Relaxed point defects in CaGa2O4 (P21/c)

Each is one defect in a periodic cell, named by the atoms that it adds and removes. Nearby atoms may have rearranged, and its site needn't be the most stable one. Unless it was free, the lattice is the bulk crystal's, which may come from another functional.

Cu in place of one Ga atom (Ca16CuGa31O64, charge -4), loosely relaxed in r2SCAN:
112
Lattice="7.9671 -8.8066 -0.0108 -7.9671 -8.8066 0.0108 -7.0845 0 -10.54" pbc="T T T"
O -4.91 -13.982 -10.1
O -11.227 -10.272 -10.086
O -13.42 -8.166 -10.068
O -4.954 -5.204 -10.073
O -3.267 -10.269 -9.982
O -5.483 -8.207 -10.048
O -6.081 -11.095 -9.784
O -6.102 -2.245 -9.814
Ga -9.597 -9.661 -9.449
Ga -1.624 -9.63 -9.407
Ga -12.837 -9.778 -9.322
Ga -4.898 -9.792 -9.258
Ga -9.059 -12.681 -9.183
Ca -7.229 -6.948 -9.172
Ga -9.103 -3.873 -9.171
Ca -7.186 -15.749 -9.125
Ga -5.791 -12.757 -9.051
Ga -5.835 -3.924 -9.102
Ca -3.565 -6.756 -8.959
Ca -11.495 -6.75 -8.973
O -7.493 -4.653 -8.693
O -7.466 -13.463 -8.632
O -9.466 -8.044 -8.502
O -1.474 -8.012 -8.486
O -9.141 -11.033 -8.286
O -1.154 -11.033 -8.286
O -2.301 -4.944 -8.286
O -2.288 -13.773 -8.245
O -12.268 -9.33 -7.605
O -5.423 -15.416 -7.544
O -4.321 -9.315 -7.549
O -5.529 -6.639 -7.534
O -5.178 -3.597 -7.357
O -5.123 -12.419 -7.344
O -7.128 -9.082 -7.211
O 0.887 -8.995 -7.21
Ca -3.12 -11.144 -6.765
Ga -8.795 -8.375 -6.778
Ga -0.795 -8.325 -6.763
Ca -3.09 -2.323 -6.837
Ca 0.563 -11.289 -6.671
Ga 2.504 -8.248 -6.65
Ca -7.342 -11.405 -6.625
Ga -5.558 -8.285 -6.627
Ga -1.767 -5.368 -6.55
Ga -1.716 -14.195 -6.519
Ga -5.045 -5.22 -6.444
Ga -5.012 -14.007 -6.347
O -8.481 -6.71 -6.055
O -0.579 -6.663 -6.029
O -3.404 -5.885 -5.872
O -3.341 -14.642 -5.803
O -1.056 -12.635 -5.751
O -1.217 -3.763 -5.787
O -1.605 -9.608 -5.736
O -9.728 -9.527 -5.698
O -5.952 -13.977 -4.817
O 2.68 -8.095 -4.836
O -5.434 -8.025 -4.812
O -5.884 -5.032 -4.797
O -3.696 -2.975 -4.751
O -3.608 -11.721 -4.706
O -6.725 -10.889 -4.597
O 1.457 -10.933 -4.56
Ga -2.022 -12.382 -4.156
Ga -2.036 -3.538 -4.134
Ga -5.327 -3.428 -4.026
Ga -1.532 -9.363 -3.912
Ga -9.558 -9.257 -3.886
Ca -7.628 -6.294 -3.922
Ca 0.335 -6.247 -3.919
Cu -5.474 -12.138 -3.805
Ga -6.292 -9.338 -3.817
Ga 1.733 -9.271 -3.806
Ca -3.98 -6.465 -3.738
Ca -4.066 -15.029 -3.649
O 0.063 -8.553 -3.425
O -7.942 -8.531 -3.33
O -1.798 -14.005 -3.232
O -1.888 -5.158 -3.213
O -1.522 -10.988 -2.995
O -2.727 -8.257 -3.019
O 5.192 -8.176 -2.981
O -1.64 -2.121 -3.011
O -5.914 -6.553 -2.274
O -4.74 -3.866 -2.311
O -4.541 -12.99 -2.233
O 1.948 -6.63 -2.233
O -5.633 -9.579 -2.058
O 2.355 -9.628 -2.062
O 0.451 -12.942 -1.863
Ca -3.629 -11.007 -1.723
O 0.406 -4.121 -1.717
Ca 4.421 -10.857 -1.56
Ga -1.221 -13.666 -1.489
Ga -1.265 -4.865 -1.456
Ga 2.043 -13.726 -1.371
Ca 0.117 -10.686 -1.355
Ga 2.036 -4.953 -1.372
Ca 0.15 -1.84 -1.449
Ga -2.197 -7.844 -1.28
Ga 5.756 -7.805 -1.254
Ga -5.468 -7.968 -1.164
Ga 2.479 -8.005 -1.139
O -1.026 -15.315 -0.685
O -1.026 -6.536 -0.738
O -3.826 -7.345 -0.573
O -2.042 -12.382 -0.453
O -1.567 -9.392 -0.475
O 6.336 -9.422 -0.498
O 4.115 -7.397 -0.512
O -2.221 -3.66 -0.442

Cd in place of one Ga atom (Ca16CdGa31O64, charge -1), loosely relaxed in r2SCAN:
112
Lattice="7.9671 -8.8066 -0.0108 -7.9671 -8.8066 0.0108 -7.0845 0 -10.54" pbc="T T T"
O -4.901 -13.976 -10.119
O -3.315 -10.088 -10.097
O -4.998 -5.154 -10.115
O -13.403 -8.191 -10.047
O -11.2 -10.286 -9.946
O -6.064 -11.103 -9.789
O -5.537 -8.16 -9.816
O -6.096 -2.229 -9.755
Ga -9.549 -9.651 -9.375
Ga -1.661 -9.625 -9.426
Ga -12.83 -9.778 -9.263
Ca -7.213 -15.786 -9.159
Ga -9.061 -12.694 -9.171
Ga -4.929 -9.769 -9.229
Ga -9.127 -3.897 -9.166
Ga -5.807 -12.768 -9.078
Ca -7.211 -6.879 -9.113
Ca -3.578 -6.714 -9.101
Ga -5.821 -3.91 -9.077
Ca -11.51 -6.77 -8.963
O -7.466 -13.498 -8.686
O -7.496 -4.566 -8.598
O -1.528 -8.022 -8.493
O -9.437 -8.047 -8.442
O -9.077 -11.054 -8.266
O -1.256 -11.042 -8.315
O -2.304 -4.935 -8.268
O -2.294 -13.803 -8.23
O -5.485 -15.457 -7.529
O -4.364 -9.439 -7.487
O -12.309 -9.342 -7.54
O -5.475 -6.634 -7.488
O -5.124 -12.456 -7.367
O -5.122 -3.625 -7.361
O 0.812 -9.055 -7.204
O -7.126 -9.079 -7.047
Ca 0.554 -11.391 -6.771
Ca -3.104 -11.17 -6.787
Ga -0.855 -8.347 -6.779
Ca -3.09 -2.337 -6.822
Ga -8.786 -8.352 -6.709
Ca -7.353 -11.373 -6.621
Ga -5.509 -8.284 -6.619
Ga 2.412 -8.296 -6.647
Ga -1.777 -14.198 -6.49
Ga -1.759 -5.365 -6.548
Ga -5.024 -14.053 -6.414
Ga -5.007 -5.223 -6.406
O -0.568 -6.675 -6.088
O -8.541 -6.68 -5.989
O -3.404 -14.667 -5.771
O -1.199 -12.591 -5.752
O -3.366 -5.798 -5.777
O -1.178 -3.777 -5.759
O -9.706 -9.554 -5.68
O -1.737 -9.547 -5.714
O -5.988 -13.745 -4.877
O 2.545 -8.068 -4.837
O -5.353 -8.029 -4.804
O -5.911 -5.032 -4.804
O -3.693 -11.772 -4.693
O 1.443 -11 -4.726
O -3.691 -2.935 -4.701
O -6.504 -10.918 -4.515
Ga -2.048 -12.387 -4.112
Ga -2.052 -3.579 -4.132
Ga -5.335 -12.236 -4.011
Ca 0.317 -6.296 -3.974
Ga -5.344 -3.425 -4.031
Ga 1.666 -9.383 -3.882
Ga -9.527 -9.343 -3.868
Ga -1.569 -9.325 -3.903
Ca -7.634 -6.281 -3.87
Ga -6.243 -9.261 -3.786
Ca -3.976 -6.415 -3.674
Ca -3.995 -15.298 -3.622
O -7.917 -8.569 -3.382
O 0.051 -8.583 -3.434
O -1.899 -13.994 -3.192
O -1.867 -5.18 -3.201
O -1.59 -10.972 -3.014
O -2.721 -8.236 -2.959
O -1.576 -2.188 -3.002
O 5.221 -8.307 -2.941
O 1.97 -6.396 -2.454
O -4.711 -3.998 -2.366
O -4.804 -12.598 -2.278
O 2.292 -10.01 -2.26
O -5.923 -6.601 -2.255
O -5.581 -9.582 -2.055
O 0.437 -12.967 -1.911
O 0.378 -4.039 -1.738
Ca 4.397 -10.908 -1.619
Ga -1.22 -13.703 -1.467
Ca -3.521 -10.867 -1.543
Ga -1.25 -4.844 -1.462
Ga 2.026 -13.755 -1.39
Ca 0.13 -10.709 -1.371
Ga 1.985 -4.91 -1.398
Ca 0.144 -1.794 -1.369
Cd 2.482 -8.104 -1.231
Ga -2.174 -7.824 -1.231
Ga 5.798 -7.772 -1.238
Ga -5.451 -7.978 -1.131
O -0.836 -15.367 -0.804
O 4.289 -6.956 -0.659
O -1.021 -6.505 -0.702
O -1.619 -9.429 -0.468
O 6.354 -9.384 -0.464
O -3.814 -7.37 -0.53
O -2.077 -12.441 -0.445
O -2.233 -3.678 -0.426

Cd in place of one Ga atom (Ca16CdGa31O64, charge +1), loosely relaxed in r2SCAN:
112
Lattice="7.9671 -8.8066 -0.0108 -7.9671 -8.8066 0.0108 -7.0845 0 -10.54" pbc="T T T"
O -4.929 -13.919 -10.188
O -13.413 -8.168 -10.108
O -4.904 -5.169 -10.099
O -5.487 -8.21 -10.035
O -6.024 -2.374 -10.034
O -6.073 -11.038 -9.768
O -3.202 -10.365 -9.823
Ga -1.558 -9.602 -9.378
Ga -13.17 -9.756 -9.256
Ga -4.851 -9.771 -9.254
Ga -9.626 -9.619 -9.256
Ga -8.993 -12.696 -9.154
Ca -7.217 -6.909 -9.185
Ca -11.405 -6.566 -9.201
Ga -9.03 -3.82 -9.192
Ca -7.019 -15.658 -9.122
Ga -5.736 -12.702 -9.089
Ga -5.824 -3.945 -9.099
O -11.406 -10.141 -9.017
Ca -3.531 -6.702 -8.894
O -7.471 -4.672 -8.714
O -7.391 -13.416 -8.595
O -9.414 -7.962 -8.456
O -1.515 -8.012 -8.409
O -8.987 -11.041 -8.275
O -1.011 -11.007 -8.29
O -2.287 -13.635 -8.239
O -2.257 -4.865 -8.183
O 0.835 -8.847 -7.79
O -5.165 -15.439 -7.679
O 2.088 -9.591 -7.469
O -4.392 -9.374 -7.5
O -5.555 -6.68 -7.52
O -5.046 -12.429 -7.37
O -5.164 -3.664 -7.38
Ca -3.029 -2.644 -7.033
Ca -3.032 -11.15 -6.906
O -7.218 -9.166 -6.896
Ga -0.728 -8.311 -6.766
Ca -7.272 -11.485 -6.674
Ga -8.82 -8.303 -6.698
Ga -1.72 -14.161 -6.551
Ca 0.591 -11.318 -6.568
Ga -5.59 -8.31 -6.604
Ga -4.92 -14.072 -6.486
Ga -1.731 -5.405 -6.467
Ga -5.067 -5.27 -6.427
Cd -4.293 -17.003 -6.323
O -8.447 -6.619 -6.107
O -0.512 -6.686 -5.985
O -3.402 -5.917 -5.89
O -3.303 -14.759 -5.783
O -10.2 -9.221 -5.792
O -1.135 -12.606 -5.724
O -1.33 -9.67 -5.711
O -1.174 -3.772 -5.749
O -5.833 -13.814 -4.881
O -3.712 -2.998 -4.873
O -3.656 -11.768 -4.773
O -5.386 -8.057 -4.802
O -5.929 -4.999 -4.82
O 2.475 -7.881 -4.585
O -6.545 -10.993 -4.511
O 1.474 -10.893 -4.481
Ga -2.03 -12.373 -4.124
Ga -5.291 -12.234 -4.07
Ga -2.106 -3.57 -4.148
Ga -5.304 -3.413 -4.061
Ca -7.697 -6.257 -3.963
Ga -1.463 -9.361 -3.89
Ga -9.719 -9.256 -3.949
Ga -6.349 -9.298 -3.861
Ca 0.534 -6.395 -3.925
Ga 1.76 -9.266 -3.68
O -8.035 -8.559 -3.667
Ca -4.004 -6.487 -3.722
Ca -3.997 -15.128 -3.587
O -1.899 -13.968 -3.18
O 0.069 -8.644 -3.155
O -2 -5.175 -3.226
O -2.716 -8.293 -3.071
O -1.723 -2.1 -3.093
O -1.636 -10.985 -2.976
O 5.194 -8.149 -2.927
O -4.776 -12.684 -2.332
O -6.056 -6.539 -2.307
O -4.772 -3.861 -2.344
O 2.1 -6.559 -2.163
O -5.71 -9.589 -2.101
O 2.419 -9.618 -1.955
O 0.377 -4.235 -1.967
O 0.363 -12.845 -1.808
Ca -3.555 -10.9 -1.573
Ga -1.258 -13.654 -1.452
Ga 1.955 -13.688 -1.452
Ca 4.397 -10.902 -1.465
Ga -1.281 -4.944 -1.523
Ca 0.04 -1.958 -1.498
Ga 1.989 -4.895 -1.358
Ca 0.1 -10.579 -1.324
Ga -2.249 -7.884 -1.324
Ga -5.573 -7.955 -1.235
Ga 5.787 -7.813 -1.196
Ga 2.54 -7.976 -1.079
O -0.999 -15.308 -0.692
O -3.901 -7.351 -0.737
O -1.082 -6.599 -0.748
O -1.918 -9.515 -0.454
O 6.356 -9.442 -0.489
O -2.083 -3.653 -0.476
O -2.226 -12.48 -0.402
O 4.173 -7.468 -0.388

Cd in place of one Ga atom (Ca16CdGa31O64, charge +3), loosely relaxed in r2SCAN:
112
Lattice="7.9671 -8.8066 -0.0108 -7.9671 -8.8066 0.0108 -7.0845 0 -10.54" pbc="T T T"
O -3.288 -10.011 -10.165
O -4.955 -5.123 -10.151
O -4.818 -13.908 -10.105
O -13.385 -8.159 -10.066
O -5.437 -8.197 -10.09
O -11.296 -10.313 -9.952
O -6.154 -2.204 -9.716
O -6.088 -11.03 -9.545
Ga -9.641 -9.646 -9.48
Ga -1.644 -9.602 -9.429
Ga -9.02 -12.698 -9.166
Ga -12.882 -9.743 -9.219
Ga -4.838 -9.73 -9.215
Ca -7.11 -6.92 -9.167
Ca -3.412 -6.628 -9.165
Ga -9.095 -3.873 -9.165
Ca -7.165 -15.766 -9.115
Ca -11.473 -6.738 -9.074
Ga -5.82 -3.894 -9.079
Ga -5.725 -12.768 -9.019
O -7.407 -13.464 -8.652
O -7.481 -4.638 -8.661
O -9.475 -8.022 -8.589
O -1.502 -7.984 -8.507
O -9.098 -11.014 -8.361
O -1.263 -11.025 -8.318
O -2.327 -13.753 -8.237
O -2.208 -4.953 -8.19
O -4.319 -9.396 -7.481
O -12.305 -9.282 -7.519
O -5.143 -6.563 -7.525
O -7.054 -8.725 -7.39
O -5.102 -3.55 -7.393
O -5.214 -15.332 -7.302
O -5.075 -12.387 -7.281
O 0.869 -8.877 -7.282
Ca -7.192 -11.057 -7.028
Ga -8.787 -8.288 -6.869
Ca -3.069 -2.253 -6.851
Ca 0.596 -11.235 -6.767
Ca -3.045 -11.117 -6.768
Ga -0.827 -8.287 -6.791
Ga -1.677 -14.084 -6.566
Ga -5.436 -8.186 -6.636
Ga 2.461 -8.228 -6.583
Ga -1.595 -5.295 -6.49
Ga -4.882 -5.118 -6.423
Ga -4.908 -13.875 -6.241
O -8.661 -6.677 -6.007
O -0.604 -6.702 -5.887
O -1.112 -12.493 -5.78
O -9.538 -9.557 -5.796
O -1.623 -9.58 -5.774
O -0.977 -3.712 -5.69
O -3.221 -5.252 -5.547
O -3.235 -13.938 -5.395
O -6.277 -10.688 -5.011
O -5.863 -5.02 -4.853
O 2.485 -8.063 -4.759
O -5.386 -7.892 -4.82
O 1.448 -10.985 -4.675
O -3.723 -2.636 -4.622
O -5.787 -13.829 -4.486
Ga -2.279 -3.697 -4.261
Ga -2.056 -12.758 -4.209
Ga -5.328 -3.422 -4.078
Cd -7.44 -12.168 -4.004
Ga -9.417 -9.423 -3.97
Ca -7.523 -6.426 -3.991
Ga -1.669 -9.535 -3.946
Ga -6.148 -9.297 -3.87
Ga 1.709 -9.421 -3.79
O -5.056 -12.739 -3.698
Ca -0.167 -6.827 -3.575
Ca -4.01 -6.366 -3.614
Ca -3.987 -15.456 -3.536
O -2.462 -11.145 -3.459
O -7.837 -8.681 -3.338
O -0.027 -9.109 -3.175
O -2.429 -8.023 -3.17
O -1.883 -5.154 -3.172
O -1.399 -2.321 -3.151
O -1.666 -14.168 -3.138
O 5.306 -8.437 -3.009
O -4.59 -13.278 -2.463
O -4.71 -3.946 -2.392
O 1.808 -6.813 -2.252
O -5.998 -6.545 -2.227
O 2.438 -9.71 -2.098
O -5.525 -9.62 -2.113
O 0.472 -4.086 -1.879
O 0.445 -12.784 -1.666
Ca 4.502 -10.862 -1.704
Ca -3.681 -11.095 -1.48
Ga -1.258 -4.82 -1.466
Ga -1.129 -13.716 -1.401
Ga 2.037 -13.689 -1.375
Ga 1.877 -5.196 -1.402
Ga -2.183 -7.853 -1.324
Ga 5.845 -7.828 -1.323
Ca 0.147 -1.699 -1.276
Ca 0.244 -10.549 -1.184
Ga -5.483 -7.985 -1.185
Ga 2.58 -8.133 -1.145
O 4.152 -7.18 -0.867
O -0.932 -6.547 -0.867
O -0.941 -15.388 -0.673
O -3.816 -7.328 -0.707
O -1.761 -9.523 -0.626
O 6.343 -9.41 -0.489
O -2.217 -12.581 -0.435
O -2.126 -3.611 -0.432

Cd in place of one Ga atom (Ca16CdGa31O64, atomic moments summing to 0.9 μB), loosely relaxed in r2SCAN:
112
Lattice="7.9671 -8.8066 -0.0108 -7.9671 -8.8066 0.0108 -7.0845 0 -10.54" pbc="T T T"
O -3.305 -9.889 -10.217
O -4.915 -13.97 -10.106
O -4.977 -5.159 -10.087
O -11.225 -10.268 -9.964
O -13.428 -8.18 -10.041
O -5.492 -8.118 -9.875
O -6.004 -11.092 -9.802
O -6.105 -2.245 -9.762
Ga -9.582 -9.643 -9.374
Ga -1.635 -9.591 -9.439
Ga -12.854 -9.772 -9.27
Ga -9.079 -12.682 -9.165
Ga -4.924 -9.727 -9.243
Ga -9.119 -3.894 -9.184
Ca -7.214 -15.757 -9.125
Ga -5.805 -12.756 -9.061
Ca -7.211 -6.892 -9.129
Ga -5.819 -3.912 -9.059
Ca -11.521 -6.767 -8.961
Ca -3.591 -6.719 -9.014
O -7.473 -13.461 -8.671
O -7.499 -4.57 -8.603
O -1.516 -8 -8.489
O -9.455 -8.038 -8.444
O -2.296 -13.79 -8.257
O -9.11 -11.044 -8.263
O -1.311 -11.033 -8.35
O -2.301 -4.945 -8.259
O -5.503 -15.45 -7.517
O -4.345 -9.413 -7.513
O -12.327 -9.347 -7.544
O -5.48 -6.638 -7.486
O -5.149 -12.445 -7.335
O -5.13 -3.626 -7.344
O 0.801 -9.053 -7.203
O -7.126 -9.074 -7.087
Ca 0.536 -11.374 -6.766
Ca -3.118 -11.165 -6.771
Ga -0.857 -8.336 -6.764
Ca -3.108 -2.329 -6.809
Ga -8.787 -8.344 -6.722
Ca -7.384 -11.357 -6.628
Ga -5.517 -8.29 -6.618
Ga 2.404 -8.296 -6.649
Ga -1.76 -14.19 -6.525
Ga -1.755 -5.368 -6.537
Ga -5.029 -14.052 -6.404
Ga -5.01 -5.229 -6.401
O -0.56 -6.671 -6.055
O -8.533 -6.673 -6.004
O -3.388 -14.671 -5.822
O -1.206 -12.584 -5.764
O -3.368 -5.809 -5.779
O -1.182 -3.776 -5.756
O -9.699 -9.551 -5.685
O -1.738 -9.55 -5.716
O -5.92 -13.807 -4.8
O 2.541 -8.072 -4.836
O -5.391 -8.042 -4.803
O -5.901 -5.039 -4.795
O -3.701 -11.769 -4.676
O 1.438 -11.001 -4.714
O -3.69 -2.912 -4.667
O -6.529 -10.934 -4.499
Ga -2.05 -12.389 -4.121
Ga -2.054 -3.598 -4.133
Ga -5.34 -12.234 -3.988
Ga -5.348 -3.431 -4.031
Ga -9.539 -9.367 -3.875
Ga 1.642 -9.375 -3.889
Ga -1.579 -9.333 -3.902
Ca -7.628 -6.271 -3.896
Ca 0.337 -6.309 -3.936
Ga -6.286 -9.267 -3.776
Ca -3.956 -15.298 -3.717
Ca -3.992 -6.444 -3.675
O -7.958 -8.553 -3.369
O 0.036 -8.571 -3.44
O -1.904 -14.005 -3.2
O -1.89 -5.202 -3.207
O -1.583 -10.983 -3.016
O -2.747 -8.27 -2.952
O -1.561 -2.206 -3.004
O 5.177 -8.348 -2.923
O 2.106 -6.494 -2.371
O -4.798 -12.613 -2.257
O -4.741 -3.982 -2.349
O 2.264 -9.976 -2.249
O -5.952 -6.6 -2.249
O -5.621 -9.588 -2.051
O 0.423 -12.959 -1.904
O 0.41 -4.155 -1.829
Ca 4.421 -10.955 -1.654
Ca -3.53 -10.847 -1.553
Ga -1.239 -13.665 -1.48
Ga -1.25 -4.881 -1.479
Ga 2.005 -13.757 -1.378
Ca 0.113 -10.7 -1.357
Ga 2.028 -4.937 -1.362
Ca 0.157 -1.875 -1.377
Ga 5.879 -7.806 -1.288
Cd 2.729 -8.185 -1.203
Ga -2.199 -7.835 -1.228
Ga -5.474 -7.981 -1.126
O -0.891 -15.328 -0.767
O -1.028 -6.528 -0.709
O 4.369 -6.892 -0.646
O -1.629 -9.429 -0.457
O 6.403 -9.383 -0.47
O -3.836 -7.363 -0.537
O -2.171 -3.655 -0.451
O -2.097 -12.427 -0.44

Cd in place of one Ga atom (Ca16CdGa31O64, charge +2, atomic moments summing to 0.9 μB), loosely relaxed in r2SCAN:
112
Lattice="7.9671 -8.8066 -0.0108 -7.9671 -8.8066 0.0108 -7.0845 0 -10.54" pbc="T T T"
O -5.017 -13.983 -10.154
O -13.623 -8.244 -10.212
O -5.491 -8.241 -10.079
O -4.983 -5.272 -10.106
O -5.653 -2.399 -10.092
O -3.203 -10.417 -9.866
O -6.085 -11.039 -9.753
Ga -1.593 -9.615 -9.414
Ga -4.834 -9.783 -9.284
Ca -7.065 -15.564 -9.242
Ga -9.063 -12.664 -9.189
Ga -13.151 -9.682 -9.235
Ga -9.686 -9.501 -9.176
Ca -7.139 -6.83 -9.228
Ga -9.001 -3.781 -9.178
Ga -5.769 -12.7 -9.082
Ca -11.404 -6.556 -9.145
Ga -5.732 -3.942 -9.094
Ca -3.532 -6.73 -8.942
O -7.454 -13.356 -8.595
O -7.412 -4.557 -8.638
O -11.506 -9.524 -8.452
O -1.506 -8.019 -8.448
O -9.249 -7.868 -8.44
O -2.257 -13.623 -8.26
O -9.144 -11.017 -8.304
O -0.968 -10.953 -8.279
O -2.29 -4.885 -8.221
O -5.259 -15.534 -7.682
O 1.74 -9.671 -7.569
O 0.913 -8.567 -7.627
O -4.324 -9.357 -7.55
O -5.514 -6.67 -7.523
O -5.068 -12.495 -7.359
O -5.098 -3.632 -7.372
Ca -3.046 -11.182 -6.89
O -7.137 -9.18 -6.882
Ca -3.024 -2.566 -6.915
Ca -7.306 -11.472 -6.701
Ga -8.701 -8.266 -6.675
Ga -0.895 -8.285 -6.742
Ga -1.738 -14.192 -6.568
Ga -5.515 -8.311 -6.621
Ga -5.004 -14.152 -6.494
Ca 0.591 -11.573 -6.524
Ga -1.747 -5.367 -6.504
Cd -4.115 -17.076 -6.393
Ga -5.042 -5.259 -6.425
O -0.561 -6.672 -5.997
O -8.432 -6.581 -6.042
O -3.34 -14.834 -5.886
O -1.249 -12.603 -5.755
O -10.037 -9.256 -5.78
O -3.391 -5.87 -5.848
O -1.189 -3.749 -5.763
O -1.421 -9.657 -5.703
O -5.839 -13.871 -4.868
O -5.975 -4.951 -4.863
O -5.311 -8.086 -4.819
O -3.694 -2.945 -4.774
O -3.69 -11.714 -4.713
O 2.588 -7.985 -4.699
O -6.566 -11.024 -4.531
O 1.456 -10.927 -4.505
Ga -2.062 -12.363 -4.123
Ga -5.324 -12.272 -4.073
Ga -2.071 -3.572 -4.129
Ga -5.305 -3.416 -4.031
Ga -9.624 -9.279 -3.936
Ga -6.302 -9.326 -3.9
Ga -1.46 -9.344 -3.876
Ca 0.462 -6.369 -3.91
Ca -7.693 -6.251 -3.909
Ga 1.777 -9.285 -3.751
Ca -3.981 -6.498 -3.719
Ca -3.994 -15.194 -3.641
O -7.962 -8.554 -3.622
O -1.919 -13.969 -3.214
O 0.099 -8.61 -3.238
O -1.964 -5.186 -3.224
O -1.632 -2.12 -3.075
O -1.586 -10.984 -2.99
O -2.722 -8.313 -3.008
O 5.23 -8.185 -2.958
O -4.782 -12.721 -2.342
O -6.01 -6.538 -2.308
O -4.775 -3.891 -2.319
O 2.107 -6.601 -2.212
O -5.661 -9.611 -2.14
O 2.409 -9.651 -2.011
O 0.392 -4.257 -1.941
O 0.347 -12.856 -1.791
Ca -3.562 -10.881 -1.714
Ga -1.301 -13.64 -1.479
Ca 4.424 -10.909 -1.519
Ga -1.276 -4.941 -1.511
Ca 0.117 -1.959 -1.474
Ga 1.94 -13.698 -1.426
Ga 2.007 -4.944 -1.371
Ca 0.099 -10.584 -1.315
Ga -2.309 -7.899 -1.251
Ga -5.616 -7.986 -1.248
Ga 5.8 -7.847 -1.23
Ga 2.54 -8.021 -1.125
O -1.023 -15.303 -0.754
O -1.136 -6.599 -0.727
O -3.967 -7.455 -0.606
O 6.385 -9.456 -0.487
O -2.045 -3.634 -0.461
O -2.287 -12.484 -0.438
O -2.043 -9.549 -0.396
O 4.176 -7.536 -0.417

Co in place of one Ga atom (Ca16CoGa31O64, atomic moments summing to 3.8 μB), relaxed in r2SCAN:
112
Lattice="7.9671 -8.8066 -0.0108 -7.9671 -8.8066 0.0108 -7.0845 0 -10.54" pbc="T T T"
O -4.937 -13.969 -10.102
O -13.428 -8.182 -10.062
O -5.44 -8.206 -10.077
O -4.967 -5.184 -10.102
O -11.219 -10.251 -9.981
O -3.23 -10.269 -9.995
O -6.061 -11.077 -9.807
O -6.069 -2.269 -9.814
Ga -9.577 -9.638 -9.387
Ga -1.593 -9.649 -9.397
Ga -12.853 -9.774 -9.289
Ga -4.861 -9.791 -9.299
Ca -7.207 -15.743 -9.161
Ga -9.088 -12.687 -9.165
Ca -7.182 -6.934 -9.198
Ga -9.09 -3.885 -9.166
Ga -5.82 -12.737 -9.068
Ga -5.827 -3.929 -9.075
Ca -11.51 -6.74 -8.975
Ca -3.55 -6.749 -8.997
O -7.48 -13.46 -8.676
O -7.484 -4.659 -8.677
O -9.444 -8.025 -8.466
O -1.483 -8.03 -8.483
O -9.119 -11.043 -8.274
O -1.142 -11.05 -8.281
O -2.297 -4.961 -8.254
O -2.301 -13.754 -8.239
O -12.322 -9.353 -7.559
O -4.333 -9.354 -7.571
O -5.491 -15.448 -7.527
O -5.489 -6.644 -7.537
O -5.163 -12.43 -7.339
O -5.163 -3.623 -7.349
O -7.123 -9.064 -7.129
O 0.83 -9.058 -7.148
Ca -3.098 -11.152 -6.826
Ca -3.101 -2.331 -6.831
Ga -8.778 -8.33 -6.742
Ga -0.83 -8.334 -6.749
Ca -7.406 -11.341 -6.634
Ca 0.565 -11.345 -6.649
Ga -5.518 -8.289 -6.645
Ga 2.433 -8.286 -6.647
Ga -1.759 -14.18 -6.514
Ga -1.764 -5.374 -6.523
Ga -5.034 -14.043 -6.415
Ga -5.035 -5.236 -6.427
O -8.546 -6.675 -5.989
O -0.576 -6.672 -6.015
O -3.393 -14.644 -5.811
O -3.396 -5.841 -5.819
O -1.19 -3.78 -5.753
O -1.183 -12.589 -5.738
O -9.658 -9.568 -5.708
O -1.716 -9.563 -5.717
O -5.923 -13.823 -4.803
O 2.584 -8.051 -4.836
O -5.37 -8.05 -4.833
O -5.918 -5.016 -4.81
O -3.701 -11.745 -4.701
O -3.699 -2.93 -4.712
O -6.525 -10.942 -4.509
O 1.445 -10.939 -4.538
Ga -2.063 -12.379 -4.119
Ga -2.063 -3.57 -4.13
Ga -5.333 -12.245 -4.015
Ga -5.331 -3.432 -4.027
Ga -9.51 -9.338 -3.897
Ga -1.569 -9.335 -3.905
Ca -7.653 -6.268 -3.879
Ca 0.311 -6.273 -3.894
Ga -6.252 -9.276 -3.794
Ga 1.691 -9.276 -3.8
Ca -3.976 -15.291 -3.707
Ca -3.985 -6.467 -3.708
O -7.914 -8.559 -3.384
O 0.032 -8.553 -3.411
O -1.924 -13.989 -3.193
O -1.931 -5.181 -3.207
O -1.591 -10.977 -3.008
O -2.745 -8.266 -2.971
O 5.241 -8.277 -2.981
O -1.582 -2.175 -3.015
O -4.797 -12.669 -2.287
O -5.932 -6.569 -2.256
O 2.071 -6.572 -2.287
O -4.785 -3.864 -2.304
O -5.592 -9.581 -2.066
O 2.343 -9.613 -2.077
O 0.399 -12.951 -1.866
O 0.39 -4.16 -1.876
Ca -3.541 -10.877 -1.556
Ca 4.425 -10.864 -1.584
Ga -1.26 -13.672 -1.468
Ga -1.276 -4.872 -1.478
Ga 2.003 -13.73 -1.374
Ca 0.136 -10.658 -1.383
Ga 1.989 -4.942 -1.375
Ca 0.142 -1.866 -1.399
Ga 5.796 -7.838 -1.265
Co 2.535 -7.983 -1.162
Ga -2.197 -7.839 -1.249
Ga -5.464 -7.97 -1.142
O -1.001 -6.539 -0.764
O -0.994 -15.339 -0.747
O -3.825 -7.345 -0.551
O 4.154 -7.317 -0.585
O -1.613 -9.424 -0.465
O 6.362 -9.424 -0.48
O -2.16 -12.455 -0.435
O -2.163 -3.652 -0.437
